Relaxed structures from a DFT study of B at the coincidence interface of Rh(111) with N-terminated WC-type TaN(0001)

They can include metastable forms and reference structures, such as a clean host or a free molecule. Learned potentials proposed many of the starting structures, and made any amorphous part.

A periodic cell (BN52Rh96Ta39), relaxed in r2SCAN with the first 42 atoms held:
188
Lattice="10.7495 0 0 -5.3747 9.3093 0 -5.3747 3.1031 22.7178" pbc="T T T"
Ta 5.364 3.093 19.242
Ta -2.479 3.802 19.221
Ta 3.282 5.258 19.212
Ta -4.564 5.951 19.209
Ta -1.654 6.655 19.212
Ta 1.223 7.398 19.221
Ta -6.622 8.13 19.209
Ta -3.706 8.823 19.209
Ta -0.821 9.541 19.242
Ta -8.687 10.27 19.242
Ta -5.771 10.991 19.212
Ta -2.888 11.704 19.221
Ta 0.41 4.532 19.253
N -2.947 5.473 20.343
N 2.905 6.968 20.343
N -4.964 7.635 20.312
N -4.101 10.463 20.343
N -0.821 3.292 20.441
N 2.099 4.085 20.441
N -5.826 4.811 20.35
N -0.047 6.218 20.441
N -2.087 8.3 20.35
N 0.832 9.041 20.45
N -6.979 9.793 20.35
N -1.27 11.221 20.45
N -9.081 11.952 20.45
Rh 0.444 7.637 22.11
Rh -7.671 12.317 22.11
Rh -2.291 12.259 22.11
Rh 1.814 5.198 22.228
Rh -6.22 5.251 22.236
Rh -3.533 5.37 22.234
Rh -0.868 5.414 22.228
Rh -7.641 7.527 22.234
Rh -2.272 7.739 22.236
Rh -9.038 9.901 22.182
Rh -6.401 9.914 22.236
Rh -3.719 10.006 22.234
Rh -0.965 10.03 22.182
Rh -10.265 12.283 22.182
Rh -5.089 12.293 22.228
Rh -4.964 7.635 22.28
Rh 5.774 6.071 1.646
Rh -3.601 8.401 1.649
Rh 0.448 1.425 1.683
Rh 3.122 1.442 1.666
Rh 5.788 1.428 1.687
Rh 8.494 1.413 1.679
Rh -0.919 3.74 1.697
Rh 7.134 3.73 1.665
Rh 1.763 3.772 1.696
Rh 4.447 3.78 1.678
Rh -2.295 6.051 1.68
Rh 0.394 6.079 1.697
Rh 3.084 6.113 1.683
Rh -0.953 8.397 1.679
Rh 1.733 8.42 1.669
Rh 4.442 8.427 1.651
Rh 4.456 5.308 3.849
Rh -4.961 7.633 3.845
Rh -0.935 0.642 3.851
Rh 1.761 0.643 3.854
Rh 7.129 0.646 3.858
Rh 4.45 0.653 3.851
Rh -2.28 2.97 3.864
Rh 0.415 2.972 3.867
Rh 3.113 2.978 3.858
Rh 5.796 2.973 3.855
Rh -3.622 5.307 3.858
Rh -0.938 5.309 3.868
Rh 1.763 5.315 3.869
Rh -2.273 7.638 3.851
Rh 0.416 7.641 3.866
Rh 3.106 7.637 3.861
Rh -0.935 2.213 6.039
Rh 1.766 2.201 6.028
Rh -2.284 4.524 6.049
Rh 0.401 4.531 6.034
Rh 3.111 4.53 6.034
Rh 5.786 4.523 6.05
Rh -3.616 6.842 6.032
Rh -0.926 6.855 6.047
Rh 4.444 6.861 6.036
Rh -4.946 9.179 6.035
Rh -2.268 9.167 6.042
Rh 4.453 2.205 6.06
Rh 7.13 2.2 6.072
Rh 1.756 6.867 6.057
Rh 0.42 9.185 6.077
Rh 3.103 9.194 6.06
Rh 0.31 1.374 8.18
Rh 3.186 1.359 8.195
Rh -0.981 3.794 8.237
Rh 1.753 3.819 8.169
Rh -2.256 6.114 8.228
Rh 0.45 6.105 8.242
Rh 3.139 6.061 8.23
Rh 5.801 6.08 8.219
Rh -3.615 8.39 8.227
Rh 4.44 8.388 8.229
Rh 5.809 1.425 8.255
Rh 8.445 1.442 8.27
Rh 4.466 3.73 8.261
Rh 7.126 3.771 8.26
Rh -0.891 8.407 8.27
Rh 1.783 8.406 8.269
B 1.767 2.195 9.368
Rh 1.831 5.22 10.411
Rh 4.523 5.254 10.407
Rh -3.553 5.376 10.422
Rh -0.863 5.423 10.393
Rh 3.148 7.539 10.434
Rh -4.967 7.613 10.375
Rh -2.243 7.689 10.42
Rh -6.402 9.915 10.422
Rh 0.225 3.034 10.476
Rh 5.839 2.982 10.467
Rh -2.321 3.055 10.529
Rh 1.741 9.921 10.489
Rh -0.911 9.959 10.479
Rh 0.514 7.599 10.55
Rh -3.71 9.88 10.556
Rh 3.124 2.951 10.664
N 4.125 1.909 12.224
N 7.039 2.634 12.197
N 2.115 4.096 12.24
N -0.059 6.219 12.227
N 0.82 9.053 12.196
N -0.826 3.287 12.264
N 4.925 4.828 12.307
N -2.953 5.476 12.312
N 2.904 6.967 12.318
N -4.965 7.64 12.35
N -2.103 8.31 12.302
N -6.972 9.784 12.312
N -4.128 10.468 12.369
Ta 5.365 3.1 13.419
Ta -2.486 3.799 13.439
Ta 0.408 4.533 13.406
Ta -1.659 6.656 13.442
Ta 1.214 7.402 13.433
Ta -0.829 9.54 13.421
Ta 2.06 10.269 13.415
Ta 2.487 2.396 13.462
Ta 3.282 5.261 13.461
Ta -4.566 5.952 13.453
Ta -6.629 8.131 13.454
Ta -3.706 8.822 13.472
Ta -5.787 10.994 13.475
N -3.728 2.614 14.907
N -0.826 3.34 14.93
N 2.056 4.064 14.927
N 4.95 4.763 14.933
N -2.902 5.467 14.935
N -0.012 6.195 14.917
N 2.869 6.933 14.938
N -4.966 7.635 14.947
N -2.061 8.351 14.934
N 0.814 9.072 14.905
N -7.043 9.793 14.936
N -1.238 11.22 14.915
N -4.122 10.511 14.955
Ta 2.482 2.389 16.34
Ta 5.37 3.098 16.332
Ta -2.485 3.81 16.332
Ta 0.408 4.533 16.334
Ta 3.295 5.253 16.334
Ta -4.556 5.957 16.331
Ta -1.658 6.673 16.33
Ta 1.228 7.399 16.329
Ta -6.626 8.119 16.332
Ta -3.718 8.829 16.338
Ta -0.829 9.546 16.332
Ta 2.058 10.262 16.331
Ta -5.788 10.982 16.34
N -0.822 3.34 17.745
N 2.058 4.065 17.745
N 4.95 4.763 17.731
N -2.901 5.467 17.724
N -0.01 6.195 17.743
N 2.873 6.933 17.724
N -4.966 7.634 17.718
N -2.06 8.348 17.731
N -7.038 9.792 17.732
N -4.119 10.507 17.729
N -3.725 2.615 17.753
N 0.816 9.071 17.753
N -1.236 11.219 17.755

A periodic cell (BN52Rh95Ta39), relaxed in r2SCAN with the first 42 atoms held:
187
Lattice="10.7495 0 0 -5.3747 9.3093 0 -5.3747 3.1031 22.7178" pbc="T T T"
Ta 5.364 3.093 19.242
Ta -2.479 3.802 19.221
Ta 3.282 5.258 19.212
Ta -4.564 5.951 19.209
Ta -1.654 6.655 19.212
Ta 1.223 7.398 19.221
Ta -6.622 8.13 19.209
Ta -3.706 8.823 19.209
Ta -0.821 9.541 19.242
Ta -8.687 10.27 19.242
Ta -5.771 10.991 19.212
Ta -2.888 11.704 19.221
Ta 0.41 4.532 19.253
N -2.947 5.473 20.343
N 2.905 6.968 20.343
N -4.964 7.635 20.312
N -4.101 10.463 20.343
N -0.821 3.292 20.441
N 2.099 4.085 20.441
N -5.826 4.811 20.35
N -0.047 6.218 20.441
N -2.087 8.3 20.35
N 0.832 9.041 20.45
N -6.979 9.793 20.35
N -1.27 11.221 20.45
N -9.081 11.952 20.45
Rh 0.444 7.637 22.11
Rh -7.671 12.317 22.11
Rh -2.291 12.259 22.11
Rh 1.814 5.198 22.228
Rh -6.22 5.251 22.236
Rh -3.533 5.37 22.234
Rh -0.868 5.414 22.228
Rh -7.641 7.527 22.234
Rh -2.272 7.739 22.236
Rh -9.038 9.901 22.182
Rh -6.401 9.914 22.236
Rh -3.719 10.006 22.234
Rh -0.965 10.03 22.182
Rh -10.265 12.283 22.182
Rh -5.089 12.293 22.228
Rh -4.964 7.635 22.28
Rh 8.486 1.437 1.685
Rh 0.438 1.45 1.69
Rh 3.112 1.468 1.675
Rh 5.778 1.45 1.691
Rh -0.929 3.765 1.703
Rh 1.754 3.796 1.702
Rh 4.438 3.804 1.68
Rh 7.125 3.753 1.673
Rh -2.306 6.081 1.688
Rh 0.383 6.101 1.701
Rh 3.073 6.135 1.687
Rh 5.764 6.097 1.657
Rh -3.612 8.429 1.663
Rh -0.966 8.424 1.681
Rh 1.723 8.442 1.671
Rh 4.433 8.453 1.655
Rh -0.951 0.687 3.864
Rh 1.743 0.689 3.869
Rh 4.434 0.7 3.866
Rh 7.114 0.691 3.864
Rh -2.296 3.014 3.876
Rh 0.397 3.015 3.88
Rh 3.095 3.019 3.868
Rh 5.779 3.017 3.862
Rh -3.636 5.344 3.873
Rh -0.954 5.345 3.88
Rh 4.439 5.347 3.858
Rh 1.743 5.354 3.88
Rh -4.974 7.675 3.855
Rh -2.284 7.679 3.873
Rh 0.4 7.684 3.869
Rh 3.09 7.68 3.861
Rh 1.753 2.247 6.045
Rh 3.075 4.59 6.045
Rh -3.64 6.911 6.049
Rh 4.436 6.921 6.029
Rh -0.951 2.261 6.065
Rh 4.418 2.258 6.083
Rh 7.105 2.261 6.089
Rh -2.301 4.578 6.072
Rh 0.393 4.589 6.064
Rh 5.756 4.588 6.071
Rh -0.952 6.911 6.055
Rh 1.727 6.919 6.061
Rh -4.976 9.25 6.052
Rh -2.285 9.234 6.064
Rh 0.393 9.246 6.08
Rh 3.077 9.251 6.069
Rh 1.624 3.783 8.242
Rh -2.283 6.191 8.243
Rh 3.069 6.217 8.217
Rh 5.778 6.159 8.244
Rh -3.646 8.491 8.233
Rh 4.424 8.475 8.237
Rh 0.346 1.499 8.251
Rh 3.052 1.482 8.276
Rh 5.753 1.501 8.272
Rh 8.425 1.514 8.273
Rh 4.442 3.785 8.254
Rh 7.092 3.846 8.283
Rh -1.004 3.867 8.28
Rh 0.398 6.179 8.263
Rh -0.933 8.505 8.273
Rh 1.742 8.493 8.275
B 2.922 4.672 9.482
Rh -3.554 5.448 10.431
Rh -0.868 5.523 10.424
Rh -4.972 7.706 10.381
Rh 3.107 7.66 10.43
Rh -2.283 7.794 10.405
Rh -6.389 10.013 10.433
Rh -3.737 10.056 10.412
Rh 5.809 3.047 10.495
Rh -2.331 3.124 10.539
Rh 0.244 3.088 10.463
Rh 4.487 5.372 10.544
Rh 0.48 7.719 10.503
Rh 1.72 10.006 10.486
Rh -0.994 10.099 10.498
Rh 2.896 3.044 10.657
N 4.135 1.869 12.231
N 7.048 2.604 12.196
N -0.813 3.253 12.229
N -0.025 6.156 12.201
N 0.833 9.021 12.192
N 2.102 3.97 12.28
N 4.978 4.771 12.325
N -2.937 5.457 12.313
N 2.921 6.91 12.266
N -4.955 7.613 12.347
N -2.097 8.28 12.31
N -6.977 9.758 12.304
N -4.091 10.422 12.332
Ta 5.385 3.059 13.436
Ta -2.471 3.77 13.432
Ta 0.425 4.495 13.386
Ta 3.293 5.213 13.422
Ta -1.635 6.621 13.428
Ta 1.235 7.358 13.4
Ta -6.628 8.092 13.441
Ta -0.808 9.502 13.415
Ta 2.069 10.235 13.415
Ta 2.503 2.353 13.463
Ta -4.548 5.925 13.467
Ta -3.703 8.789 13.463
Ta -5.766 10.955 13.451
N -3.716 2.592 14.907
N -0.817 3.313 14.914
N 2.071 4.038 14.928
N 4.963 4.739 14.935
N -2.887 5.445 14.932
N 0.003 6.17 14.905
N 2.881 6.901 14.916
N -4.962 7.613 14.944
N -2.052 8.324 14.929
N 0.825 9.044 14.9
N -7.036 9.768 14.928
N -4.118 10.482 14.945
N -1.221 11.193 14.921
Ta 2.489 2.37 16.339
Ta 5.379 3.08 16.335
Ta -2.476 3.793 16.329
Ta 0.416 4.514 16.326
Ta 3.304 5.233 16.325
Ta -4.548 5.941 16.333
Ta -1.648 6.654 16.324
Ta 1.237 7.38 16.318
Ta -6.62 8.099 16.325
Ta -3.712 8.811 16.333
Ta -0.821 9.526 16.33
Ta 2.067 10.243 16.328
Ta -5.783 10.963 16.331
N -0.816 3.328 17.741
N 2.063 4.055 17.742
N 4.954 4.753 17.731
N -2.894 5.456 17.723
N -0.004 6.184 17.738
N 2.877 6.92 17.719
N -4.963 7.624 17.717
N -2.056 8.336 17.729
N 0.821 9.057 17.75
N -7.032 9.781 17.729
N -4.116 10.495 17.726
N -3.719 2.604 17.753
N -1.233 11.207 17.755

A periodic cell (BN52Rh95Ta39), relaxed in r2SCAN with the first 42 atoms held:
187
Lattice="10.7495 0 0 -5.3747 9.3093 0 -5.3747 3.1031 22.7178" pbc="T T T"
Ta 5.364 3.093 19.242
Ta -2.479 3.802 19.221
Ta 3.282 5.258 19.212
Ta -4.564 5.951 19.209
Ta -1.654 6.655 19.212
Ta 1.223 7.398 19.221
Ta -6.622 8.13 19.209
Ta -3.706 8.823 19.209
Ta -0.821 9.541 19.242
Ta -8.687 10.27 19.242
Ta -5.771 10.991 19.212
Ta -2.888 11.704 19.221
Ta 0.41 4.532 19.253
N -2.947 5.473 20.343
N 2.905 6.968 20.343
N -4.964 7.635 20.312
N -4.101 10.463 20.343
N -0.821 3.292 20.441
N 2.099 4.085 20.441
N -5.826 4.811 20.35
N -0.047 6.218 20.441
N -2.087 8.3 20.35
N 0.832 9.041 20.45
N -6.979 9.793 20.35
N -1.27 11.221 20.45
N -9.081 11.952 20.45
Rh 0.444 7.637 22.11
Rh -7.671 12.317 22.11
Rh -2.291 12.259 22.11
Rh 1.814 5.198 22.228
Rh -6.22 5.251 22.236
Rh -3.533 5.37 22.234
Rh -0.868 5.414 22.228
Rh -7.641 7.527 22.234
Rh -2.272 7.739 22.236
Rh -9.038 9.901 22.182
Rh -6.401 9.914 22.236
Rh -3.719 10.006 22.234
Rh -0.965 10.03 22.182
Rh -10.265 12.283 22.182
Rh -5.089 12.293 22.228
Rh -4.964 7.635 22.28
Rh 8.484 1.439 1.685
Rh 0.437 1.451 1.689
Rh 3.11 1.471 1.674
Rh 5.777 1.453 1.692
Rh -0.93 3.766 1.702
Rh 1.753 3.797 1.702
Rh 4.436 3.804 1.682
Rh 7.122 3.755 1.673
Rh -2.307 6.081 1.69
Rh 0.384 6.102 1.701
Rh 3.073 6.136 1.688
Rh 5.763 6.1 1.658
Rh -3.614 8.432 1.663
Rh -0.965 8.427 1.682
Rh 1.723 8.443 1.67
Rh 4.431 8.454 1.655
Rh -0.955 0.693 3.864
Rh 1.741 0.703 3.879
Rh 4.432 0.706 3.866
Rh 7.11 0.695 3.861
Rh -2.299 3.019 3.875
Rh 0.394 3.019 3.881
Rh 3.096 3.025 3.876
Rh 5.777 3.022 3.867
Rh -0.958 5.349 3.876
Rh 4.438 5.348 3.862
Rh -3.64 5.351 3.873
Rh 1.745 5.351 3.882
Rh -4.98 7.679 3.858
Rh -2.297 7.689 3.858
Rh 0.395 7.685 3.866
Rh 3.087 7.681 3.862
Rh -0.966 6.928 6.031
Rh 1.729 6.919 6.045
Rh 4.425 6.938 6.036
Rh -4.973 9.258 6.05
Rh -0.954 2.266 6.063
Rh 1.745 2.269 6.064
Rh 4.425 2.261 6.088
Rh 7.105 2.263 6.09
Rh -2.303 4.583 6.075
Rh 0.393 4.587 6.061
Rh 3.073 4.589 6.064
Rh 5.757 4.587 6.075
Rh -3.646 6.915 6.051
Rh -2.289 9.247 6.058
Rh 0.391 9.241 6.084
Rh 3.081 9.248 6.065
Rh 0.355 1.521 8.248
Rh 0.336 6.117 8.211
Rh 3.159 6.079 8.23
Rh -2.294 6.198 8.244
Rh 5.774 6.151 8.244
Rh -3.644 8.501 8.229
Rh 1.754 8.522 8.248
Rh 4.439 8.489 8.237
Rh 3.052 1.514 8.276
Rh 5.754 1.5 8.272
Rh 8.432 1.512 8.275
Rh -0.993 3.847 8.272
Rh 1.712 3.82 8.303
Rh 4.405 3.783 8.302
Rh 7.095 3.839 8.277
Rh -0.952 8.518 8.266
B 1.737 6.759 9.483
Rh 4.503 5.321 10.449
Rh -3.587 5.466 10.444
Rh -0.922 5.509 10.438
Rh -4.961 7.718 10.375
Rh -2.286 7.823 10.4
Rh -6.374 10.053 10.43
Rh -3.726 10.085 10.406
Rh -2.313 3.148 10.546
Rh 0.274 3.126 10.453
Rh 5.8 3.062 10.492
Rh 3.184 7.663 10.544
Rh 1.722 10.062 10.482
Rh -1.027 10.162 10.504
Rh 2.886 3.14 10.551
Rh 0.424 7.757 10.62
N 4.146 1.859 12.245
N 7.042 2.594 12.191
N -0.819 3.253 12.219
N 2.118 3.985 12.232
N -0.034 6.175 12.205
N 0.826 9.029 12.224
N 4.957 4.779 12.297
N -2.935 5.453 12.313
N 2.928 6.885 12.322
N -4.958 7.612 12.345
N -2.099 8.276 12.316
N -6.989 9.747 12.293
N -4.091 10.418 12.324
Ta 2.503 2.352 13.435
Ta 5.387 3.063 13.426
Ta -2.471 3.768 13.432
Ta 0.428 4.492 13.372
Ta 3.294 5.2 13.424
Ta -1.638 6.616 13.438
Ta 1.238 7.359 13.428
Ta -0.813 9.501 13.426
Ta 2.074 10.233 13.423
Ta -5.765 10.952 13.438
Ta -4.555 5.919 13.455
Ta -6.625 8.092 13.456
Ta -3.706 8.785 13.464
N -3.716 2.591 14.905
N -0.815 3.31 14.907
N 2.067 4.032 14.915
N 4.963 4.737 14.928
N -2.888 5.44 14.932
N 0.003 6.167 14.907
N 2.878 6.9 14.934
N -4.963 7.61 14.943
N -2.055 8.321 14.933
N 0.826 9.043 14.912
N -7.034 9.768 14.928
N -4.119 10.48 14.937
N -1.224 11.194 14.918
Ta 2.487 2.369 16.33
Ta 5.378 3.079 16.332
Ta -2.476 3.791 16.328
Ta 0.416 4.511 16.322
Ta 3.303 5.231 16.325
Ta -4.548 5.938 16.33
Ta -1.65 6.652 16.327
Ta 1.236 7.378 16.327
Ta -6.62 8.098 16.331
Ta -3.713 8.81 16.332
Ta -0.823 9.526 16.333
Ta 2.066 10.243 16.331
Ta -5.782 10.962 16.327
N -0.816 3.327 17.74
N 2.062 4.053 17.739
N 4.954 4.752 17.729
N -2.896 5.454 17.723
N -0.004 6.181 17.74
N 2.877 6.918 17.722
N -4.962 7.622 17.717
N -2.057 8.335 17.73
N -7.031 9.781 17.729
N -4.116 10.495 17.724
N -3.72 2.604 17.753
N 0.82 9.058 17.752
N -1.234 11.208 17.753

A periodic cell (N52Rh96Ta39), relaxed in r2SCAN with the first 42 atoms held:
187
Lattice="10.7495 0 0 -5.3747 9.3093 0 -5.3747 3.1031 22.7178" pbc="T T T"
Ta 5.364 3.093 19.242
Ta -2.479 3.802 19.221
Ta 3.282 5.258 19.212
Ta -4.564 5.951 19.209
Ta -1.654 6.655 19.212
Ta 1.223 7.398 19.221
Ta -6.622 8.13 19.209
Ta -3.706 8.823 19.209
Ta -0.821 9.541 19.242
Ta -8.687 10.27 19.242
Ta -5.771 10.991 19.212
Ta -2.888 11.704 19.221
Ta 0.41 4.532 19.253
N -2.947 5.473 20.343
N 2.905 6.968 20.343
N -4.964 7.635 20.312
N -4.101 10.463 20.343
N -0.821 3.292 20.441
N 2.099 4.085 20.441
N -5.826 4.811 20.35
N -0.047 6.218 20.441
N -2.087 8.3 20.35
N 0.832 9.041 20.45
N -6.979 9.793 20.35
N -1.27 11.221 20.45
N -9.081 11.952 20.45
Rh 0.444 7.637 22.11
Rh -7.671 12.317 22.11
Rh -2.291 12.259 22.11
Rh 1.814 5.198 22.228
Rh -6.22 5.251 22.236
Rh -3.533 5.37 22.234
Rh -0.868 5.414 22.228
Rh -7.641 7.527 22.234
Rh -2.272 7.739 22.236
Rh -9.038 9.901 22.182
Rh -6.401 9.914 22.236
Rh -3.719 10.006 22.234
Rh -0.965 10.03 22.182
Rh -10.265 12.283 22.182
Rh -5.089 12.293 22.228
Rh -4.964 7.635 22.28
Rh 0.444 1.427 1.691
Rh 3.118 1.443 1.674
Rh 5.784 1.429 1.693
Rh 8.491 1.415 1.685
Rh -0.922 3.742 1.705
Rh 7.13 3.73 1.675
Rh 1.759 3.773 1.704
Rh 4.442 3.78 1.685
Rh -2.296 6.053 1.691
Rh 0.391 6.078 1.704
Rh 3.08 6.113 1.691
Rh 5.769 6.072 1.656
Rh -3.604 8.402 1.656
Rh -0.956 8.399 1.685
Rh 1.73 8.42 1.675
Rh 4.438 8.429 1.656
Rh -0.939 0.646 3.864
Rh 1.755 0.647 3.871
Rh 4.441 0.658 3.867
Rh 7.123 0.652 3.867
Rh -2.285 2.975 3.877
Rh 0.411 2.973 3.885
Rh 3.104 2.976 3.877
Rh 5.787 2.977 3.867
Rh -3.628 5.309 3.872
Rh -0.942 5.309 3.885
Rh 1.758 5.313 3.885
Rh 4.448 5.306 3.864
Rh -4.965 7.635 3.856
Rh -2.281 7.642 3.865
Rh 0.409 7.643 3.876
Rh 3.102 7.639 3.871
Rh -0.936 2.208 6.063
Rh 1.761 2.204 6.071
Rh 4.441 2.2 6.09
Rh 7.122 2.206 6.09
Rh -2.286 4.524 6.071
Rh 0.408 4.532 6.063
Rh 3.093 4.53 6.063
Rh 5.773 4.525 6.071
Rh -3.625 6.851 6.053
Rh -0.933 6.858 6.063
Rh 1.748 6.868 6.07
Rh 4.433 6.865 6.052
Rh -4.959 9.189 6.052
Rh -2.269 9.182 6.071
Rh 0.411 9.19 6.089
Rh 3.094 9.199 6.07
Rh 0.368 1.423 8.242
Rh -2.265 6.121 8.242
Rh 3.119 6.054 8.241
Rh 5.787 6.084 8.236
Rh -3.626 8.416 8.236
Rh 4.436 8.408 8.235
Rh 3.083 1.414 8.28
Rh 5.783 1.429 8.267
Rh 8.442 1.445 8.277
Rh 1.741 3.715 8.254
Rh 4.439 3.724 8.277
Rh -0.966 3.785 8.255
Rh 7.118 3.776 8.28
Rh 0.448 6.096 8.254
Rh -0.908 8.429 8.277
Rh 1.771 8.409 8.278
Rh 0.279 2.982 10.408
Rh 1.813 5.197 10.405
Rh 4.495 5.255 10.421
Rh -3.57 5.386 10.429
Rh -0.873 5.418 10.409
Rh 3.135 7.55 10.429
Rh -4.968 7.636 10.384
Rh -2.265 7.713 10.42
Rh -6.386 9.938 10.421
Rh -3.719 9.97 10.429
Rh 3.016 2.917 10.549
Rh 5.823 2.982 10.488
Rh -2.299 3.079 10.549
Rh 0.502 7.599 10.547
Rh 1.732 9.924 10.489
Rh -0.959 9.998 10.489
N 4.119 1.915 12.196
N 7.039 2.627 12.196
N -0.824 3.279 12.219
N 2.113 4.089 12.219
N -0.057 6.227 12.219
N 0.821 9.052 12.196
N 4.935 4.821 12.302
N -2.95 5.478 12.313
N 2.91 6.968 12.313
N -4.965 7.635 12.349
N -2.102 8.305 12.303
N -6.976 9.779 12.303
N -4.104 10.458 12.314
Ta 2.49 2.399 13.43
Ta 5.367 3.096 13.413
Ta -2.477 3.798 13.43
Ta 0.41 4.532 13.393
Ta 3.281 5.258 13.443
Ta -1.654 6.655 13.443
Ta 1.218 7.4 13.43
Ta -0.824 9.543 13.413
Ta 2.063 10.267 13.413
Ta -5.77 10.992 13.444
Ta -4.564 5.949 13.452
Ta -6.626 8.132 13.453
Ta -3.704 8.825 13.452
N -3.724 2.614 14.903
N -0.82 3.339 14.913
N 2.059 4.063 14.913
N 4.953 4.761 14.928
N -2.898 5.465 14.933
N -0.008 6.195 14.913
N 2.871 6.93 14.933
N -4.965 7.635 14.943
N -2.06 8.352 14.928
N 0.816 9.072 14.903
N -7.038 9.793 14.928
N -4.118 10.511 14.933
N -1.236 11.22 14.903
Ta 2.483 2.389 16.327
Ta 5.372 3.097 16.328
Ta -2.482 3.809 16.327
Ta 0.41 4.532 16.326
Ta 3.297 5.251 16.328
Ta -4.553 5.957 16.329
Ta -1.656 6.672 16.328
Ta 1.23 7.399 16.327
Ta -6.623 8.118 16.329
Ta -3.716 8.83 16.329
Ta -0.828 9.547 16.328
Ta 2.061 10.262 16.328
Ta -5.785 10.981 16.328
N -0.82 3.338 17.74
N 2.059 4.064 17.74
N 4.951 4.763 17.729
N -2.9 5.466 17.722
N -0.008 6.194 17.741
N 2.874 6.931 17.722
N -4.964 7.635 17.716
N -2.06 8.348 17.729
N -7.035 9.794 17.729
N -4.118 10.508 17.723
N -3.724 2.615 17.751
N 0.817 9.071 17.751
N -1.237 11.22 17.751
